Relaxed crystal structures

Zr8BN7 (Fm-3m), no spin, relaxed in r2SCAN:
{"group": "Fm-3m", "cell": {"a": 9.249}, "sites": [["B", "4a", 0, 0, 0], ["N", "4b", 0.5, 0.5, 0.5], ["N", "24d", 0, 0.25, 0.25], ["Zr", "24e", 0.2498, 0, 0], ["Zr", "8c", 0.25, 0.25, 0.25]]}

Zr8BC7 (Fm-3m), no spin, relaxed in r2SCAN:
{"group": "Fm-3m", "cell": {"a": 9.466}, "sites": [["B", "4a", 0, 0, 0], ["C", "4b", 0.5, 0.5, 0.5], ["C", "24d", 0, 0.25, 0.25], ["Zr", "24e", 0.2526, 0, 0], ["Zr", "8c", 0.25, 0.25, 0.25]]}
